Relaxed structures: Nb3Tc on amorphous HfO2

The learned potential PET-MAD made the oxide and the electrode by melting and quenching. DFT then relaxed the atoms toward forces of 0.1 eV/Å.

A periodic stack of oxide and electrode (Hf42Nb53O84Tc18), relaxed in r2SCAN:
197
Lattice="10.5 0 0 0 10.5 0 0 0 25.8779" pbc="T T T"
O 0.309 10.163 0.078
Hf 2.167 0.917 0.221
Hf 6.691 7.289 0.715
O 6.391 9.458 0.782
O 9.292 2.733 0.924
O 1.715 2.731 1.114
O 8.582 6.929 1.206
O 5.46 5.922 1.365
O 0.703 7.983 1.431
O 8.818 0.21 1.626
O 4.19 0.767 1.65
O 3.069 5.323 1.581
O 0.371 4.925 1.658
O 3.8 7.972 1.842
O 1.925 10.438 2.018
O 6.751 1.656 2.319
Hf 10.052 6.579 2.282
Hf 0.1 9.754 2.334
Hf 7.131 9.852 2.683
Hf 1.978 4.041 2.769
O 6.636 7.857 2.754
Hf 8.638 2.082 2.905
Hf 3.582 9.616 2.922
Hf 4.258 6.406 3.054
Hf 4.91 2.04 3.258
O 5.167 4.019 3.439
O 8.9 8.775 3.368
O 2.884 2.477 3.557
O 10.32 0.896 3.699
O 5.371 10.375 3.718
O 0.433 3.504 3.986
O 9.256 5.951 3.956
O 7.974 3.423 4.225
O 2.712 5.45 4.152
O 0.787 8.914 4.227
O 7.894 0.464 4.33
O 3.746 8.098 4.378
O 5.797 6.262 4.547
Hf 7.708 7.172 4.525
O 2.776 0.233 4.593
Hf 1.369 1.845 5.023
O 5.605 2.099 5.162
Hf 6.092 4.183 5.225
Hf 9.52 9.884 5.221
Hf 9.509 4.317 5.418
O 6.544 8.642 5.415
Hf 2.268 9.186 5.737
Hf 6.183 0.19 5.823
O 7.695 5.365 5.923
O 9.025 8.035 5.855
O 0.717 0.093 6.245
O 10.13 2.545 6.151
O 2.463 3.155 6.175
O 0.466 5.551 6.225
Hf 4.969 7.551 6.2
Hf 2.473 5.212 6.295
O 4.594 5.195 6.374
O 4.426 9.627 6.423
O 2.854 7.341 6.573
O 8.073 10.343 6.734
Nb 8.226 8.318 7.794
Nb 3.13 2.45 8.055
Tc 9.512 2.869 8.092
Nb 7.783 5.452 8.05
Nb 10.436 5.983 8.165
Nb 1.23 0.186 8.366
Nb 7.94 0.784 8.53
Nb 4.919 5.09 8.453
Nb 4.311 10.055 8.468
Tc 5.412 1.895 8.602
Nb 2.807 7.753 8.69
Nb 5.91 7.659 9.243
Tc 10.148 8.779 9.227
Tc 2.237 5.27 9.293
Nb 1.107 3.033 9.501
Nb 7.3 3.255 9.739
Tc 9.892 0.987 10.135
Nb 8.53 7.008 10.418
Tc 3.181 1.237 10.515
Tc 7.428 9.608 10.474
Nb 4.234 3.736 10.768
Nb 9.751 4.378 10.756
Tc 6.479 5.365 10.757
Nb 0.882 7.118 10.831
Tc 1.912 9.582 10.785
Nb 3.96 6.725 11.02
Nb 5.647 1.044 11.168
Tc 4.608 9.181 11.176
Nb 9.511 9.498 11.99
Nb 0.864 1.564 12.104
Nb 8.443 1.995 12.104
Nb 1.893 4.818 12.145
Nb 6.737 7.796 12.325
Tc 6.21 3.163 12.856
Nb 7.96 5.053 12.879
Tc 3.227 0.002 12.982
Nb 3.404 2.874 13.25
Nb 10.251 6.628 13.15
Nb 2.558 7.717 13.236
Nb 4.769 5.551 13.277
Tc 10.412 3.52 13.637
Nb 7.103 0.064 13.847
Tc 0.85 9.489 13.794
Tc 5.166 8.703 14.025
Nb 9.611 0.827 14.419
Nb 4.932 1.3 14.688
Nb 8.602 8.458 14.814
Nb 1.62 1.663 15.042
Nb 7.858 3.012 14.992
Nb 1.893 4.847 14.998
Nb 6.905 6.303 15.348
Nb 9.478 5.43 15.412
Nb 3.032 9.711 15.6
Nb 4.098 7.016 15.704
Nb 5.157 4.326 15.911
Nb 1.208 7.514 15.906
Tc 3.408 2.656 16.475
Nb 6.107 9.15 16.457
Nb 0.168 10.117 16.6
Nb 10.114 2.885 16.79
Nb 6.378 1.949 16.974
Nb 8.322 0.284 17.163
Nb 2.852 5.348 17.489
Tc 4.421 0.304 17.626
Nb 8.767 7.591 17.551
Nb 7.867 4.415 17.854
Nb 0.16 5.65 17.914
Nb 6.112 6.669 18.033
Tc 1.049 8.305 18.225
Nb 3.617 8.291 18.152
Nb 2.179 0.743 18.271
O 6.642 2.915 18.971
Hf 4.439 3.276 19.146
O 8.325 0.069 19.224
O 7.547 7.562 19.517
O 2.979 4.787 19.591
Hf 6.504 0.838 19.699
O 4.876 7.404 19.684
O 2.711 2.222 19.83
Hf 1.139 3.536 19.838
O 0.259 5.364 19.88
Hf 10.079 0.36 20.115
O 8.124 4.824 20.124
O 1.655 0.026 20.408
O 5.353 4.694 20.519
Hf 9.195 6.532 20.453
O 5.076 2.058 20.709
O 10.224 2.323 20.675
O 5.357 9.993 20.703
O 10.014 8.736 20.892
Hf 3.951 6.063 20.993
Hf 3.563 0.647 21.057
Hf 6.389 8.24 21.09
Hf 6.903 3.659 21.192
O 7.585 1.759 21.316
Hf 1.537 8.642 21.34
O 2.2 6.8 21.681
O 7.498 9.753 21.93
O 1.237 3.792 22.008
O 8.006 7.29 22.223
O 3.195 9.42 22.206
O 10.026 0.423 22.281
O 10.271 6.247 22.289
O 5.023 7.405 22.296
O 2.957 1.715 22.6
O 3.565 4.913 22.658
Hf 10.4 2.384 22.771
O 7.593 4.584 22.869
Hf 9.206 9.027 22.867
Hf 7.071 0.862 23.13
O 5.821 2.697 23.108
Hf 1.512 5.449 23.128
O 0.794 8.764 23.285
Hf 3.826 3.127 23.648
O 8.564 2.23 23.831
Hf 8.922 5.982 23.811
O 10.097 4.162 23.914
Hf 4.101 8.593 23.865
O 5.474 10.19 23.89
O 8.339 10.244 24.318
Hf 6.937 3.69 24.614
O 2.655 7.135 24.573
O 9.276 7.881 24.572
O 0.583 1.884 24.777
O 2.328 4.304 24.788
O 5.063 4.311 25.013
O 0.364 6.058 25.032
O 5.242 7.36 25.082
O 3.795 1.852 25.233
Hf 0.781 8.061 25.193
O 7.587 5.465 25.299
O 3.236 9.788 25.316
O 6.782 1.687 25.38
Hf 9.224 1.031 25.585
Hf 3.964 5.816 25.739
Hf 5.264 0.459 25.8
Hf 0.505 3.901 25.782

A periodic stack of oxide and electrode (Hf42Nb53O84Tc18), relaxed in r2SCAN:
197
Lattice="10.5 0 0 0 10.5 0 0 0 25.7091" pbc="T T T"
O 4.356 1.028 0.057
Hf 5.138 2.992 0.124
O 6.465 8.737 0.074
Hf 7.256 0.086 0.157
O 9.062 8.023 0.257
O 6.792 1.919 0.79
O 0.739 5.571 0.836
Hf 2.194 7.291 0.868
O 3.474 9.032 1.019
O 8.869 10.454 1.353
O 2.068 0.79 1.502
Hf 0.076 1.295 1.65
Hf 5.135 8.121 1.647
O 3.768 2.897 1.735
O 9.072 3.015 1.677
O 6.545 6.641 1.686
O 5.874 4.031 1.838
O 3.757 6.431 1.87
O 5.861 10.117 2.008
Hf 4.037 0.825 2.092
O 1.059 8.038 2.227
Hf 10.044 4.733 2.313
Hf 9.628 8.573 2.273
O 9.045 6.517 2.457
Hf 7.28 2.859 2.668
O 0.808 3.006 2.713
Hf 4.075 4.625 2.87
O 0.11 10.396 3.129
O 7.912 8.621 3.291
O 5.381 1.588 3.591
Hf 7.208 6.581 3.624
O 8.007 4.499 3.661
O 2.263 5.186 3.732
O 3.5 10.2 3.731
O 5.538 8.092 3.796
Hf 6.751 10.211 3.909
O 7.964 1.361 3.984
O 5.436 5.308 4.169
O 10.47 5.062 4.292
Hf 1.549 9.737 4.44
Hf 1.424 3.327 4.579
O 3.632 3.376 4.644
O 0.094 8.073 4.568
O 1.947 1.403 4.769
O 2.651 7.943 4.773
Hf 1.381 6.432 5.096
Hf 3.996 1.316 5.247
O 9.942 2.868 5.365
O 7.921 6.841 5.534
O 5.534 10.306 5.539
Hf 4.416 8.519 5.551
O 8.015 9.764 5.605
Hf 8.874 4.753 5.739
Hf 9.157 1.022 5.784
O 0.149 10.16 5.993
Hf 4.926 4.549 6.055
O 6.904 4.359 6.249
Hf 9.39 8.301 6.313
O 3.016 10.116 6.285
O 5.037 6.693 6.371
O 2.727 5.444 6.47
O 10.248 6.335 6.45
O 4.781 2.509 6.696
Nb 6.781 9.88 7.385
Tc 10.191 3.079 7.56
Nb 6.782 7.064 7.618
Nb 1.284 10.159 7.813
Nb 1.91 4.336 8.083
Nb 3.718 6.78 8.104
Tc 3.824 9.291 8.225
Tc 7.574 4.53 8.323
Nb 9.714 6.045 8.441
Nb 8.325 1.558 8.601
Nb 4.964 2.135 8.694
Nb 1.311 7.997 9.141
Nb 1.005 1.825 9.345
Nb 8.733 8.761 9.319
Nb 4.975 5.462 9.935
Nb 5.638 8.283 9.943
Nb 3.265 0.156 10.225
Tc 3.379 3.308 10.158
Nb 9.713 3.893 10.183
Nb 6.425 0.367 10.311
Nb 1.603 5.519 10.338
Nb 6.87 3.164 10.536
Nb 7.642 6.21 10.588
Nb 0.42 9.818 11.01
Nb 9.032 1.342 11.291
Tc 9.995 7.054 11.262
Nb 2.752 7.746 11.677
Nb 1.197 2.367 11.863
Nb 7.965 9.126 12.037
Nb 4.289 1.976 12.167
Tc 5.037 9.82 12.239
Tc 5.586 7.302 12.317
Tc 8.697 4.321 12.553
Nb 6.012 4.558 12.636
Nb 3.331 4.782 12.688
Tc 2.26 10.343 12.846
Nb 0.698 5.299 13.11
Nb 6.956 1.582 13.273
Nb 8.121 6.749 13.554
Nb 0.392 8.236 13.641
Nb 9.897 0.309 13.839
Tc 3.794 8.457 14.014
Nb 2.036 2.019 14.273
Nb 9.63 2.95 14.449
Tc 4.439 0.498 14.624
Nb 5.389 6.254 14.62
Nb 6.631 9.166 14.613
Nb 4.769 3.03 14.959
Nb 2.485 6.643 15.017
Tc 7.197 4.093 15.067
Nb 9.733 5.766 15.517
Tc 9.312 8.678 15.648
Nb 1.968 9.833 15.71
Nb 1.796 4.188 15.891
Nb 7.603 1.074 16.005
Tc 7.298 6.664 16.322
Nb 0.023 1.492 16.477
Tc 4.437 4.993 16.624
Nb 4.535 8.073 16.769
Tc 1.075 7.612 16.905
Nb 5.018 0.194 17.165
Nb 2.703 1.915 17.179
Nb 8.497 3.594 17.362
Nb 7.625 9.174 17.476
Nb 5.682 2.844 17.709
Tc 0.309 5.008 17.869
Nb 0.035 9.861 17.942
Nb 2.789 6.146 18.091
Tc 6.739 5.138 18.23
Nb 9.033 6.833 18.294
Nb 2.718 9.276 18.768
O 4.176 7.619 19.149
Hf 7.513 1.012 19.221
O 2.464 2.35 19.218
O 9.008 2.438 19.268
O 8.88 9.893 19.363
Hf 0.553 2.083 19.724
O 1.055 0.006 19.799
O 5.723 2.37 19.759
Hf 5.571 9.164 19.752
Hf 3.993 1.261 19.907
O 7.771 6.037 19.863
O 0.167 4.256 20.031
O 5.427 4.872 19.995
O 2.687 5.79 20.14
Hf 8.64 4.226 20.287
O 9.688 7.406 20.448
O 3.828 9.861 20.541
Hf 0.859 6.107 20.795
O 6.643 0.166 20.939
Hf 4.503 6.343 20.854
Hf 10.258 9.388 21.065
O 6.129 7.784 21.168
O 1.529 8.039 21.323
O 7.546 3.011 21.496
Hf 5.491 3.467 21.518
O 9.413 0.784 21.711
O 3.894 2.248 21.713
O 1.044 2.355 21.719
Hf 7.945 7.049 21.77
O 3.898 4.722 22.19
O 8.907 5.247 22.163
O 8.817 8.767 22.429
O 1.368 5.192 22.503
O 6.236 5.28 22.485
Hf 7.532 1.031 22.678
O 4.105 7.252 22.735
Hf 2.47 3.312 22.869
O 0.706 9.871 22.973
Hf 2.13 8.019 23.273
Hf 0.111 1.518 23.415
O 6.188 2.645 23.494
Hf 7.724 4.145 23.567
O 0.098 7.214 23.566
O 8.83 2.502 23.675
O 7.138 7.325 23.723
O 2.272 1.499 23.84
O 6.245 10.423 23.847
Hf 5.4 8.628 23.884
O 3.513 9.388 23.923
Hf 4.615 5.565 24
O 0.745 3.44 24.195
O 8.625 0.106 24.299
Hf 9.872 8.968 24.322
Hf 0.448 5.377 24.457
O 3.735 3.878 24.628
O 2.399 6.387 24.633
O 8.876 5.29 24.946
O 6.299 4.805 25.046
Hf 2.458 0.141 25.248
O 1.34 8.755 25.199
O 4.923 7.115 25.257
O 0.358 0.729 25.39
Hf 7.467 6.684 25.61

A periodic stack of oxide and electrode (Hf42Nb53O84Tc18), relaxed in r2SCAN:
197
Lattice="10.5 0 0 0 10.5 0 0 0 25.7207" pbc="T T T"
O 6.384 0.874 0.213
O 1.449 0.889 0.287
Hf 1.271 4.928 0.312
Hf 6.786 9.455 0.645
O 10.482 6.803 0.785
Hf 10.06 1.103 1.15
O 10.265 4.158 1.249
O 8.194 2.391 1.267
O 7.765 5.558 1.269
O 2.344 6.377 1.391
O 4.935 6.353 1.389
O 3.172 8.886 1.411
O 5.293 3.033 1.503
O 4.215 0.719 1.62
O 2.873 3.815 1.585
O 8.043 8.053 1.555
Hf 1.172 8.101 1.836
O 10.424 9.742 1.923
Hf 6.419 1.578 2.342
O 5.68 8.797 2.252
O 7.699 10.498 2.334
Hf 8.616 4.076 2.382
Hf 6.568 6.832 2.562
O 0.072 1.927 2.833
Hf 3.504 2.309 2.921
Hf 3.616 5.547 2.908
Hf 3.987 9.596 3.164
Hf 8.907 9.181 3.322
O 2.475 0.518 3.368
O 10.414 7.733 3.524
O 2.49 8.171 3.543
O 7.201 5.169 3.693
O 7.41 2.593 3.843
O 4.505 3.888 3.817
O 5.045 1.004 3.884
O 9.655 4.701 4.003
O 4.961 6.573 3.99
O 2.019 5.629 4.127
O 7.761 7.715 4.145
O 9.402 0.254 4.494
Hf 0.867 0.979 4.488
O 2.206 2.789 4.533
Hf 0.837 4.299 5.005
Hf 1.284 7.699 5.132
O 4.665 9.055 5.053
Hf 6.084 4.175 5.235
Hf 8.547 6.117 5.157
O 1.116 9.679 5.443
O 7.128 0.066 5.697
Hf 8.411 1.75 5.668
O 10.404 2.39 5.71
O 0.03 6.144 5.95
Hf 5.138 0.295 5.995
O 6.674 6.085 6.003
Hf 4.836 7.22 6.03
O 5.457 2.388 6.195
O 7.985 3.81 6.15
O 4.441 4.911 6.32
O 2.845 7.261 6.364
O 3.167 0.983 6.542
Hf 3.397 3.065 6.726
O 1.554 4.09 6.865
Tc 10.405 9.594 7.161
Nb 7.785 9.379 7.28
Nb 0.815 1.967 7.761
Tc 7.488 6.79 7.789
Nb 10.041 7.207 7.762
Nb 8.033 3.824 8.335
Nb 5.89 2.115 8.371
Nb 4.96 5.136 8.405
Nb 2.603 7.702 8.378
Nb 3.317 0.262 8.544
Nb 8.956 0.903 8.698
Nb 1.385 4.916 8.777
Nb 5.329 8.038 8.997
Tc 6.19 10.281 9.347
Nb 0.851 9.668 9.509
Nb 3.132 3.139 9.665
Tc 9.56 5.523 9.717
Tc 10.381 2.86 9.877
Tc 6.955 6.041 10.131
Nb 8.372 8.489 10.156
Nb 5.777 3.683 10.578
Nb 3.724 5.954 10.646
Nb 7.707 1.443 10.929
Nb 0.825 7.211 10.851
Nb 4.667 1.211 10.97
Nb 3.48 8.993 11.06
Nb 1.726 1.386 11.18
Tc 8.241 3.968 11.43
Tc 10.067 0.15 11.715
Nb 1.13 4.504 11.93
Nb 5.94 7.582 11.96
Nb 6.268 9.976 12.45
Nb 8.888 6.076 12.538
Tc 6.041 5.206 12.615
Nb 3.568 3.51 12.68
Nb 9.691 2.618 12.849
Nb 8.859 8.669 12.815
Nb 1.527 9.38 12.922
Nb 3.136 6.718 13.149
Tc 3.753 0.613 13.27
Nb 6.096 2.434 13.301
Tc 0.489 6.847 13.803
Nb 8.039 0.802 14.11
Nb 1.261 1.782 14.184
Tc 4.3 8.701 14.236
Nb 7.869 4.192 14.665
Nb 6.551 7.521 14.674
Nb 10.482 4.489 14.837
Nb 10.153 9.697 14.844
Tc 2.434 4.651 14.899
Nb 5.148 4.863 14.915
Nb 3.887 2.294 15.369
Nb 5.638 10.487 15.462
Tc 2.64 10.496 15.618
Nb 1.786 8.046 15.672
Nb 9.013 6.927 15.805
Nb 9.492 2.04 16.053
Tc 4.158 6.627 16.522
Nb 6.516 2.593 16.709
Nb 8.145 10.033 16.777
Nb 1.431 2.907 17.131
Tc 6.715 5.216 17.063
Nb 1.226 5.905 17.055
Nb 0.71 10.454 17.3
Nb 3.88 4.233 17.409
Nb 9.192 4.396 17.425
Nb 6.532 7.911 17.504
Tc 9.931 8.374 17.555
Nb 3.883 8.814 17.553
Nb 4.086 0.99 17.979
Tc 6.323 10.388 18.394
O 1.248 6.408 19.081
O 6.867 6.689 19.213
O 1.451 2.717 19.293
O 1.084 10.288 19.278
O 9.695 4.543 19.409
O 3.672 4.318 19.46
O 3.29 8.118 19.451
O 7.256 2.887 19.709
Hf 4.621 6.338 19.731
O 9.642 8.378 19.688
Hf 5.229 2.931 19.86
Hf 1.562 4.687 19.978
Hf 1.192 8.29 19.962
Hf 7.861 4.943 20.119
O 7.375 10.493 20.238
O 3.821 1.288 20.346
Hf 7.749 8.364 20.305
Hf 4.225 9.629 20.537
Hf 1.248 1.247 20.609
O 5.778 4.876 20.806
O 9.898 1.55 21.104
O 3.081 5.914 21.123
O 5.363 7.931 21.082
Hf 7.934 1.705 21.232
O 8.543 6.475 21.317
O 2.275 9.62 21.356
O 5.783 2.304 21.841
O 0.783 7.546 21.829
O 0.894 4.75 21.912
O 7.984 3.83 21.981
O 2.085 2.038 22.308
O 7.533 8.83 22.313
O 4.887 10.139 22.433
Hf 4.058 1.504 22.689
Hf 9.986 6.074 22.727
Hf 6.197 4.387 22.821
Hf 2.75 5.4 23.031
O 4.142 3.813 23.094
Hf 5.711 8.226 23.149
O 7.871 0.983 23.199
O 5.88 6.264 23.348
Hf 1.536 8.773 23.313
O 0.14 10.346 23.291
O 3.379 7.471 23.484
Hf 8.802 9.619 23.708
O 2.612 0.042 23.776
O 9.876 7.885 23.938
Hf 1.107 1.664 24.118
O 8.819 5.427 24.215
O 1.134 5.885 24.193
O 4.116 1.655 24.733
O 6.321 3.448 24.655
O 1.965 3.383 24.814
O 7.345 8.272 24.755
O 9.829 2.125 24.925
Hf 7.724 1.992 24.959
O 3.592 5.371 25.045
O 4.905 8.945 25.148
O 1.882 8.543 25.321
Hf 4.284 3.493 25.507
Hf 8.738 6.805 25.613
O 8.672 10.406 25.569
Hf 3.652 7.306 25.66
Hf 3.269 10.402 25.715

A periodic stack of oxide and electrode (Hf42Nb53O84Tc18), relaxed in r2SCAN:
197
Lattice="10.5 0 0 0 10.5 0 0 0 26.1096" pbc="T T T"
O 9.029 8.595 0.013
Hf 5.339 4.793 0.175
Hf 3.061 7.472 0.221
O 4.813 0.705 0.507
O 1.303 1.93 0.564
Hf 7.274 7.507 0.717
Hf 3.309 2.156 0.807
O 8.648 3.098 0.955
O 7.279 0.005 1.067
O 8.954 6.36 1.105
O 1.293 6.873 1.255
O 3.892 5.934 1.481
Hf 6.92 2.054 1.618
O 0.701 9.906 1.568
O 5.028 3.128 1.749
O 6.583 5.565 1.669
O 3.141 9.022 1.75
O 5.639 8.033 1.831
Hf 9.201 9.929 1.923
Hf 8.716 4.735 2.219
Hf 4.957 9.941 2.175
O 0.2 4.27 2.287
O 2.66 3.542 2.466
Hf 2.033 5.495 2.474
O 8.179 8.316 2.597
O 3.287 0.992 2.711
O 8.713 1.059 2.863
O 7.401 3.37 3.033
O 5.852 1.144 3.222
Hf 5.314 6.056 3.189
Hf 1.779 10.153 3.247
Hf 4.244 2.665 3.772
O 0.903 1.374 4.026
O 8.069 5.684 3.959
O 3.44 6.455 3.987
O 10.303 9.595 3.996
Hf 0.815 3.374 4.157
O 1.095 5.542 4.191
O 4.777 9.601 4.181
O 5.42 4.346 4.318
Hf 7.926 7.791 4.46
O 5.949 7.289 4.612
O 9.422 3.085 4.69
Hf 9.269 0.945 4.782
O 2.784 3.517 4.946
O 2.255 9.026 4.936
Hf 7.389 3.778 5.012
O 7.787 9.768 5.01
Hf 4.164 8.116 5.447
Hf 6.035 0.277 5.473
O 7.46 1.8 5.471
O 4.632 1.768 5.611
O 9.527 7.471 5.57
Hf 2.498 5.386 5.733
Hf 0.499 8.803 6.011
O 0.726 4.262 6.224
O 10.332 0.217 6.484
O 1.327 6.963 6.523
O 8.092 4.838 6.563
O 4.044 6.411 6.585
Hf 9.859 5.773 6.746
O 5.421 9.08 6.654
Nb 4.488 2.077 7.741
Nb 1.4 0.893 8.092
Nb 1.34 3.812 8.137
Tc 7.177 6.053 8.175
Nb 6.74 8.585 8.279
Nb 9.265 0.573 8.408
Tc 8.873 3.028 8.403
Nb 3.887 5.446 8.412
Nb 1.351 6.737 8.65
Tc 9.36 7.742 8.916
Nb 6.636 0.804 8.996
Nb 3.885 10.122 9.081
Nb 6.177 3.957 9.308
Tc 3.139 2.777 9.723
Nb 9.632 4.882 9.775
Nb 0.856 9.459 9.798
Tc 5.168 7.06 9.868
Nb 0.52 2.144 10.384
Nb 8.548 9.525 10.617
Tc 1.706 4.914 10.651
Nb 7.415 6.503 10.716
Nb 2.885 7.637 10.823
Nb 5.084 1.799 10.909
Nb 8.217 2.62 10.911
Nb 5.712 9.136 11.21
Tc 2.679 0.179 11.303
Nb 4.296 4.797 11.28
Nb 10.394 6.982 11.37
Nb 10.157 0.71 12.413
Nb 7.188 0.576 12.53
Tc 6.367 3.563 12.514
Nb 2.373 2.86 12.681
Nb 0.026 4.031 12.687
Tc 0.897 8.797 12.707
Tc 8.239 8.258 12.83
Nb 5.633 6.668 13.041
Nb 2.381 6.095 13.131
Nb 8.272 5.367 13.171
Nb 4.495 0.856 13.396
Nb 3.672 8.666 13.374
Nb 8.439 2.581 13.999
Nb 1.956 0.19 14.124
Nb 4.439 3.979 14.089
Tc 6.282 9.18 14.27
Nb 10.23 6.896 14.369
Nb 9.217 10.042 14.741
Tc 0.3 2.115 14.924
Nb 6.299 1.447 15.178
Nb 1.602 4.717 15.226
Tc 9.257 4.382 15.548
Nb 4.158 6.664 15.523
Nb 7.622 7.285 15.549
Nb 6.49 4.543 15.736
Nb 1.75 8.064 15.737
Nb 3.101 2.311 15.819
Nb 4.266 10.038 16.046
Nb 1.252 0.297 16.709
Tc 7.335 9.823 16.763
Nb 8.507 1.65 16.872
Tc 4.231 4.447 17.027
Tc 10.132 6.19 16.96
Nb 9.875 8.783 17.359
Nb 0.757 3.14 17.616
Nb 5.702 7.168 17.608
Nb 5.532 1.885 17.755
Nb 2.029 5.743 17.854
Nb 7.993 5.082 18.076
Nb 3.258 8.774 18.329
Tc 7.956 7.47 18.486
Tc 5.574 9.652 18.506
Nb 3.026 1.134 18.55
O 9.489 2.274 18.775
O 0.037 9.136 19.253
Hf 0.054 0.618 19.487
Hf 7.702 2.216 19.923
O 5.675 2.372 19.854
O 1.799 6.075 19.929
O 7.83 4.213 19.953
Hf 0.025 7.229 20.081
O 3.375 8.303 20.336
O 5.852 6.121 20.529
O 6.109 9.914 20.493
O 3.529 4.34 20.597
Hf 3.948 6.334 20.614
O 8.432 7.835 20.579
O 8.78 0.521 20.669
O 3.33 1.119 20.676
Hf 1.41 4.173 20.799
O 9.865 5.649 21.194
Hf 7.752 5.889 21.22
Hf 4.212 9.878 21.275
O 0.74 0.814 21.401
Hf 4.507 2.78 21.466
O 0.76 8.138 21.641
Hf 7.457 9.165 21.768
O 10.39 3.232 21.901
O 7.494 2.145 22.042
O 2.604 3.035 22.412
Hf 9.53 1.406 22.466
O 1.572 5.46 22.534
O 3.785 6.865 22.618
O 7.064 7.335 22.638
Hf 2.186 1.051 22.828
O 4.389 1.117 22.845
O 2.732 9.579 22.764
O 5.528 9.294 22.879
O 5.219 3.83 23.042
O 8.022 4.766 22.959
Hf 1.744 7.659 23.195
O 8.577 10.091 23.192
Hf 10.098 4.86 23.305
Hf 7.008 3.132 23.758
O 10.253 6.908 23.778
O 0.479 0.826 23.931
Hf 2.839 4.617 24.003
Hf 5.503 7.377 23.967
O 9.022 2.578 24.177
O 1.126 3.655 24.441
Hf 4.807 0.006 24.549
O 6.581 1.047 24.504
O 2.879 0.779 24.997
O 4.284 5.963 24.963
O 1.922 6.245 24.996
O 4.086 8.588 25.026
Hf 7.986 10.254 25.137
O 1.359 8.601 25.205
O 6.56 8.831 25.215
O 9.822 4.938 25.385
O 6.627 6.274 25.35
O 3.648 3.61 25.623
Hf 1.055 0.041 25.725
O 6.522 3.323 25.734
Hf 10.198 2.917 25.813
Hf 10.384 6.878 25.792
O 9.586 0.659 26.106
